Relaxed surfaces of As2Se3 (Pnma)

Miller indices refer to the conventional cell with roughly a = 11.8 Å, b = 3.8 Å, c = 11.2 Å. A slab's termination, or an adsorbate's site, needn't be the most stable one. Unless it was free, the lattice is the bulk crystal's, which may come from another functional.

A (100) slab (8 As and 12 Se atoms), relaxed in r2SCAN+D4:
20
Lattice="3.7092 0 0 0 11.512 0 0 0 24.6838" pbc="T T F"
Se 2.782 9.413 6.98
Se 0.927 6.374 7.631
As 0.927 11.024 7.94
As 2.782 7.632 8.669
Se 2.782 1.461 8.804
As 0.927 3.737 10.045
Se 0.927 10.107 10.125
Se 2.782 5.141 10.921
As 2.782 0.487 10.973
Se 0.927 2.184 11.896
Se 2.782 7.939 12.788
As 0.927 6.243 13.711
Se 0.927 10.897 13.763
Se 2.782 4.351 14.559
As 2.782 9.493 14.638
Se 0.927 7.217 15.88
As 0.927 1.876 16.015
As 2.782 5.268 16.743
Se 2.782 0.618 17.053
Se 0.927 3.657 17.704

A (101) slab (16 As and 24 Se atoms), relaxed in r2SCAN+D4 with the first 22 atoms held:
40
Lattice="3.7092 0 0 0 16.4813 0 0 0 31.629" pbc="T T F"
Se 2.782 11.085 11.521
Se 0.927 4.597 11.87
Se 2.782 1.063 12.243
As 2.782 6.429 12.434
As 2.782 15.309 13.089
Se 0.927 8.353 13.17
As 2.782 10.912 13.937
Se 0.927 12.526 14.254
As 0.927 1.767 14.82
Se 0.927 15.829 14.934
Se 0.927 5.197 15.188
Se 2.782 2.045 16.441
Se 2.782 7.894 16.695
As 2.782 5.475 16.809
Se 2.782 11.197 17.375
As 0.927 12.811 17.692
As 0.927 8.414 18.54
Se 2.782 15.37 18.459
As 0.927 0.813 19.195
Se 0.927 6.179 19.386
Se 2.782 2.645 19.759
Se 0.927 12.638 20.108
Se 0.927 13.184 7.229
Se 2.782 16.137 8.471
As 2.782 13.714 8.761
Se 2.782 3.197 9.006
As 0.927 4.767 9.458
Se 2.782 7.328 10.228
As 0.927 0.285 10.264
As 0.927 9.257 10.97
Se 0.927 14.579 11.222
Se 2.782 9.144 20.407
As 2.782 14.466 20.659
As 2.782 6.957 21.365
Se 0.927 16.396 21.401
As 2.782 2.475 22.171
Se 0.927 4.045 22.623
As 0.927 10.01 22.868
Se 0.927 7.586 23.158
Se 2.782 10.539 24.4
